Relaxed surfaces of Cu3In2GaSe6 (C2)

Miller indices refer to the conventional cell with roughly a = 8.2 Å, b = 11.6 Å, c = 13.0 Å, beta = 108.3°. A slab's termination, or an adsorbate's site, needn't be the most stable one. Unless it was free, the lattice is the bulk crystal's, which may come from another functional.

A (11-2) slab (18 Cu, 6 Ga, 12 In and 36 Se atoms), relaxed in r2SCAN+rVV10 with the first 30 atoms held:
72
Lattice="6.9982 0 0 -0.0222 15.6364 0 0 0 29.2665" pbc="T T F"
Cu 6.986 0.005 11.847
Cu 4.647 10.458 11.791
Cu 2.34 5.173 11.884
Se 6.929 10.998 12.276
Se 2.291 0.407 12.403
Se 4.642 5.668 12.362
Ga 5.82 3.668 13.108
In 1.154 8.86 13.116
Ga 3.47 14.058 13.132
Se 1.097 4.292 13.737
Se 3.584 9.527 13.731
Se 5.74 14.742 13.71
In 2.321 2.087 14.396
In 4.656 7.265 14.43
In 6.97 12.541 14.357
Se 4.765 2.689 15.069
Se 2.428 13.049 15.091
Se 0.082 7.745 15.209
Cu 5.831 0.599 15.609
Cu 1.152 5.653 15.727
Cu 3.47 10.949 15.674
Se 5.773 11.291 16.296
Se 1.077 0.982 16.403
Se 3.404 6.171 16.433
Cu 2.299 14.628 16.897
Cu 4.638 4.175 16.953
Cu -0.008 9.343 16.99
Se 4.581 15.168 17.383
Se 6.941 4.577 17.51
Se 2.294 9.837 17.468
Se 2.239 6.795 7.187
Se 6.908 1.404 7.364
Se 4.503 11.801 7.413
Se 6.012 5.404 8.41
Se 3.5 0.205 8.479
Se 1.105 10.659 8.467
In 3.498 5.134 8.566
Ga 1.144 15.568 8.616
Ga 5.778 10.336 8.666
In 2.222 8.43 9.15
In 4.577 13.62 9.217
In 6.924 3.145 9.25
Se 4.711 8.761 10.071
Se 0.065 14.04 10.056
Se 2.377 3.488 10.159
Cu 5.856 6.618 10.476
Cu 1.229 11.949 10.485
Cu 3.535 1.389 10.576
Se 1.127 7.145 11.17
Se 5.763 2.024 11.319
Se 3.437 12.476 11.291
Ga 1.113 2.592 18.227
Ga 3.426 7.829 18.211
In 5.759 13.025 18.238
Se 3.425 3.175 18.774
Se 5.748 8.356 18.799
Se 1.248 13.599 18.811
In 4.588 0.946 19.589
In 6.897 6.119 19.635
In 2.229 11.298 19.667
Se 0.146 1.449 20.145
Se 2.443 6.699 20.139
Se 4.729 11.822 20.326
Cu 4.052 4.723 20.396
Cu 6.366 9.89 20.431
Cu 1.803 15.174 20.425
Cu 6.393 3.393 21.061
Cu 1.691 8.63 21.068
Cu 4.079 13.856 21.105
Se 3.515 0.261 21.83
Se 5.745 5.398 21.825
Se 1.04 10.621 21.855

A (111) slab (18 Cu, 6 Ga, 12 In and 36 Se atoms), relaxed in r2SCAN+rVV10 with the first 30 atoms held:
72
Lattice="6.9982 0 0 0.0241 15.6347 0 0 0 29.189" pbc="T T F"
Se 1.112 2.158 11.804
Se 5.794 7.338 11.784
Se 3.631 12.561 11.805
Cu 2.336 4.164 12.313
Cu 0.038 9.33 12.277
Cu 4.693 14.648 12.329
Se 4.639 3.699 12.818
Se 2.34 8.961 12.857
Se 6.975 14.28 12.955
Cu 5.848 5.661 13.515
Cu 1.181 0.596 13.646
Cu 3.516 10.941 13.587
Se 5.819 10.4 14.047
Se 1.102 5.073 14.165
Se 3.449 15.53 14.181
In 2.354 7.254 14.835
In 4.669 2.083 14.862
In 7.017 12.55 14.883
Se 4.778 6.587 15.462
Se 2.474 11.933 15.528
Se 0.115 1.544 15.586
In 5.85 8.861 16.135
Ga 3.516 14.054 16.125
Ga 1.17 3.661 16.154
Se 3.445 3.169 16.891
Se 1.283 8.392 16.912
Se 5.786 13.624 16.911
Cu 4.688 5.161 17.384
Cu 2.345 10.479 17.436
Cu 7.01 15.629 17.419
Se 2.58 2.596 7.416
Se 0.203 7.596 7.38
Se 4.845 12.906 7.454
Cu 0.639 3.403 8.181
Cu 5.294 8.474 8.163
Cu 2.927 13.832 8.158
Cu 0.857 9.322 8.776
Cu 5.434 14.662 8.845
Cu 3.167 4.283 8.887
Se 0.983 14.71 8.934
Se 5.695 4.101 9.128
Se 3.376 9.271 9.094
In 2.279 1.269 9.613
In 6.966 6.373 9.641
In 4.658 11.537 9.624
Se 0.078 10.822 10.372
Se 4.685 0.534 10.466
Se 2.391 5.755 10.51
Ga 5.862 2.599 11.042
In 1.23 13.1 10.99
Ga 3.539 7.84 11.064
Se 2.322 15.151 17.928
Se 7.004 4.747 17.99
Se 4.628 10.088 18.063
Cu 3.362 1.551 18.688
Cu 1.068 6.801 18.728
Cu 5.721 12.113 18.8
Se 3.429 6.317 19.108
Se 5.709 1.023 19.175
Se 1.041 11.469 19.195
In 0.156 3.084 20.047
In 2.422 13.577 20.025
In 4.747 8.409 20.06
Ga 1.486 9.631 20.622
Ga 6.154 14.832 20.615
In 3.891 4.355 20.666
Se 2.471 2.257 20.799
Se 0.143 7.705 20.761
Se 4.788 12.936 20.847
Se 3.4 9.567 21.913
Se 1.085 14.741 21.878
Se 6.012 4.297 21.986

A (12-2) slab (36 Cu, 12 Ga, 24 In and 72 Se atoms), relaxed in r2SCAN+rVV10 with the first 48 atoms held:
144
Lattice="17.122 0 0 5.7168 16.1578 0 0 0 24.7392" pbc="T T F"
Se 4.313 8.204 11.209
Se 4.458 4.011 11.346
Se 9.874 8.089 11.305
Se 15.635 8.098 11.265
Cu 20.012 10.126 11.338
Cu 20.059 14.177 11.33
In 2.829 1.987 11.408
In 8.59 2.044 11.351
In 14.271 2.019 11.383
Se 15.786 4.14 11.395
Se 10.099 4.166 11.376
In 2.858 6.053 11.378
Ga 8.55 6.05 11.394
Ga 14.289 6.069 11.375
Cu 8.568 10.105 11.39
Cu 14.246 10.053 11.412
Se 15.529 12.08 11.355
Cu 8.497 14.084 11.423
Cu 14.278 14.14 11.386
Se 15.771 16.039 11.403
Se 21.533 16.079 11.394
Se 9.888 12.11 11.51
Se 21.323 12.13 11.484
Se 9.972 15.984 11.51
Se 18.584 14.268 13.229
Cu 11.49 4.083 13.349
Se 7.022 14.152 13.325
Se 12.784 14.162 13.284
Cu 11.444 0.032 13.358
Cu 17.122 0.01 13.41
Se 6.961 1.986 13.375
Cu 5.71 4.045 13.405
Cu 17.051 3.99 13.443
Se 7.203 5.944 13.423
Se 12.965 5.984 13.414
In 5.739 8.107 13.371
In 11.419 8.082 13.403
In 17.1 8.05 13.428
Se 18.729 10.074 13.365
Se 7.248 10.229 13.395
Se 12.935 10.203 13.415
Ga 5.698 12.114 13.414
Ga 11.438 12.132 13.395
In 17.129 12.117 13.398
Cu 11.395 16.116 13.431
Se 1.32 2.016 13.53
Se 12.755 2.036 13.504
Se 18.526 5.889 13.529
Se 15.826 3.7 7.042
Se 10.263 3.889 7.003
Se 9.955 16.14 7.05
Se 4.445 3.809 7.051
Se 15.903 7.982 7.074
Se 15.742 12.162 7.092
Se 4.403 8.182 7.206
Se 10.126 8.206 7.191
Se 21.313 12.048 7.245
Se 9.929 12.103 7.234
Se 10.164 0.004 7.275
Se 21.546 16.091 7.301
In 3.332 5.884 7.82
Cu 8.988 14.18 7.837
Cu 14.809 14.176 7.844
Cu 3.24 1.956 7.863
Cu 9.129 2.037 7.875
In 14.786 5.784 7.881
In 9.149 5.904 7.933
In 14.635 10.017 7.927
Cu 20.473 14.127 7.94
Cu 14.668 1.88 7.959
Ga 20.326 10.049 8.021
Ga 8.951 10.095 7.984
In 5.568 0.077 9.203
Se 7.154 2.186 9.192
Cu 5.519 4.021 9.158
Cu 11.153 4.011 9.202
Cu 16.817 3.967 9.191
Cu 5.722 8.015 9.236
Cu 17.003 8.011 9.231
Ga 11.341 0.056 9.297
Ga 17.076 0.059 9.275
Se 1.329 2.094 9.284
Se 12.723 2.085 9.302
Se 18.355 5.98 9.33
Cu 11.276 7.936 9.316
In 17.13 12.291 9.303
Se 13.01 14.231 9.349
In 11.417 12.234 9.398
In 5.717 12.268 9.365
Se 7.249 14.31 9.406
Se 18.66 14.329 9.408
Se 7.059 6.01 9.456
Se 12.758 5.991 9.478
Se 7.125 9.998 9.456
Se 18.473 9.974 9.466
Se 12.696 9.916 9.56
Se 4.109 4.077 15.228
Se 9.881 4.176 15.188
Se 15.471 4.065 15.274
Se 4.335 0.016 15.392
Se 15.77 0.033 15.377
Ga 2.887 1.909 15.403
In 8.594 1.861 15.418
Ga 14.281 1.889 15.414
Se 4.142 8.04 15.44
Se 4.348 11.951 15.418
Se 10.073 12.007 15.393
Se 15.868 16.002 15.368
Cu 8.466 6.126 15.521
Se 9.879 8.142 15.509
Se 15.579 8.102 15.546
Cu 19.851 10.085 15.523
Cu 8.405 10.197 15.548
Se 15.672 11.911 15.546
In 19.887 14.073 15.519
Cu 2.705 6.033 15.587
Cu 14.152 6.079 15.559
Cu 14.003 10.098 15.603
In 14.11 14.021 15.583
In 8.431 14.07 15.563
In 11.926 4.142 16.691
In 17.611 4.148 16.664
In 6.094 4.067 16.823
Cu 0.455 0.015 16.883
In 6.222 8.332 16.946
Ga 11.826 8.315 16.9
Ga 17.554 8.302 16.899
Cu 11.875 12.137 16.927
Cu 17.592 12.141 16.91
Cu 6.188 12.215 16.897
Cu 11.826 16.103 16.935
Cu 17.64 16.058 16.916
Se 12.994 1.937 17.459
Se 1.615 1.99 17.454
Se 7.194 1.919 17.627
Se 12.928 6.307 17.627
Se 18.676 10.172 17.601
Se 7.356 6.112 17.664
Se 18.616 6.29 17.662
Se 12.889 10.175 17.708
Se 7.395 10.38 17.7
Se 12.785 14.14 17.736
Se 18.607 14.094 17.705
Se 7.106 14.213 17.715

A (121) slab (36 Cu, 12 Ga, 24 In and 72 Se atoms), relaxed in r2SCAN+rVV10 with the first 48 atoms held:
144
Lattice="17.1197 0 0 -5.716 16.1589 0 0 0 24.7315" pbc="T T F"
Se 7.141 1.934 11.21
Se 7.065 14.093 11.247
Se 12.936 1.888 11.349
In 11.454 4.029 11.343
Se 13.051 6.069 11.324
Cu 0.047 12.111 11.337
Se 1.323 14.146 11.27
Cu 5.766 16.118 11.307
Cu 5.709 0.002 11.368
Cu 17.056 0.063 11.411
Se 1.491 1.906 11.361
In 0 4.044 11.366
In 5.666 4.067 11.381
Se 1.488 6.183 11.417
Se 7.23 6.16 11.363
Ga -0.016 8.094 11.379
Ga 5.718 8.071 11.356
In 11.411 8.089 11.361
Cu 5.702 12.117 11.373
Cu 11.356 12.153 11.378
Se -4.498 14.186 11.361
Se 1.36 10.109 11.484
Se 7.035 10.12 11.502
Se 12.829 10.26 11.457
Se -1.426 12.029 13.23
Se 10.2 0.006 13.344
Se 4.214 8.029 13.267
Se -1.528 8.083 13.29
Cu 2.915 10.055 13.327
Se 4.379 0.096 13.383
Se 15.757 0.119 13.437
Ga 2.867 2.008 13.376
In 8.56 2.026 13.381
Ga 14.253 2.031 13.398
Cu 14.316 6.048 13.357
Cu 2.851 6.053 13.393
Cu 8.505 6.089 13.398
Se 9.771 8.122 13.381
Cu -2.858 10.097 13.388
Cu 8.489 10.158 13.431
Se 4.369 11.984 13.369
Se 10.044 12.001 13.381
In 2.887 14.124 13.363
In 8.553 14.14 13.386
In -2.901 14.162 13.401
Se 15.629 4.045 13.504
Se 4.184 4.057 13.522
Se 9.978 4.196 13.477
Se 7.332 2.122 7.004
Se 7.336 6.344 6.986
Se 1.488 10.03 7.024
Se 7.041 10.208 7.049
Se 1.544 6.109 7.15
Se 12.934 6.16 7.133
Se 12.814 10.104 7.067
Se -4.279 14.069 7.111
Se 1.526 2.21 7.155
Se 12.91 2.269 7.16
Se 1.651 14.05 7.305
Se 7.296 14.117 7.334
In 6.185 4.312 7.812
Cu 11.846 8.116 7.837
Cu 6.169 8.177 7.842
Cu 0.56 12.014 7.797
Cu 11.82 12.067 7.839
In 0.358 0.069 7.931
Ga 0.452 4.228 7.874
Ga 11.828 4.29 7.869
Cu 0.51 8.084 7.887
Cu 6.116 12.157 7.911
In 6.212 0.066 8.009
In 11.938 0.122 8.183
Cu 8.453 2.047 9.137
Cu 14.14 2.004 9.217
Se 15.613 4.01 9.235
Se 9.876 4.077 9.248
Cu 14.176 6.042 9.168
Cu 8.285 6.113 9.158
Se 9.937 7.943 9.226
In -2.942 9.999 9.198
In 2.737 10.023 9.226
In 8.361 10.052 9.203
Cu 2.716 2.093 9.258
Se 4.088 4.113 9.317
Cu 2.643 6.154 9.274
Se -1.239 12.02 9.314
In -2.866 13.989 9.314
Se -1.343 7.904 9.355
Se 4.355 7.939 9.357
Se 4.326 12.148 9.432
Se 10.044 12.112 9.394
Ga 2.878 14.036 9.385
Ga 8.606 14.006 9.356
Se 15.51 0.032 9.55
Se 4.148 0.143 9.492
Se 9.792 0.05 9.556
Se 12.744 5.963 15.204
Se 1.334 1.922 15.273
Se 12.739 1.972 15.311
Se 1.357 5.911 15.296
Se 7.047 5.923 15.313
Se 1.617 10.224 15.338
Se 6.95 1.998 15.447
In 0.036 8.235 15.387
In 5.692 8.223 15.406
In 11.377 8.235 15.428
Se 7.197 10.286 15.421
Se 12.938 10.269 15.365
Cu -0.069 3.909 15.484
Cu 5.557 3.988 15.544
Cu 11.36 3.976 15.471
In -0.113 12.224 15.528
Ga 5.615 12.181 15.499
Ga 11.337 12.158 15.487
Se -4.409 14.199 15.514
Se 7.039 14.185 15.5
Se 1.414 14.362 15.491
Cu 5.426 0.006 15.581
Cu 5.474 16.099 15.556
Cu 11.136 16.105 15.599
Ga 3.171 6.031 16.783
Ga 8.892 6.025 16.77
In 14.7 5.992 16.82
Cu 8.991 14.01 16.841
Cu 3.361 14.149 16.847
In 14.804 1.75 16.865
In 3.366 1.85 16.867
In 9.057 1.865 16.942
Cu 3.371 10.109 16.888
Cu 9.029 10.087 16.87
Cu -2.42 10.186 16.908
Cu -2.482 14.08 16.897
Se 10.122 4.164 17.549
Se 10.125 12.044 17.486
Se 4.388 12.119 17.491
Se -1.157 3.937 17.647
Se 4.329 4.155 17.625
Se 4.201 8.011 17.556
Se 9.876 8.013 17.573
Se -1.378 8.192 17.584
Se -1.428 12.134 17.69
Se 10.139 15.846 17.743
Se -1.299 15.93 17.722
Se 4.518 15.989 17.726
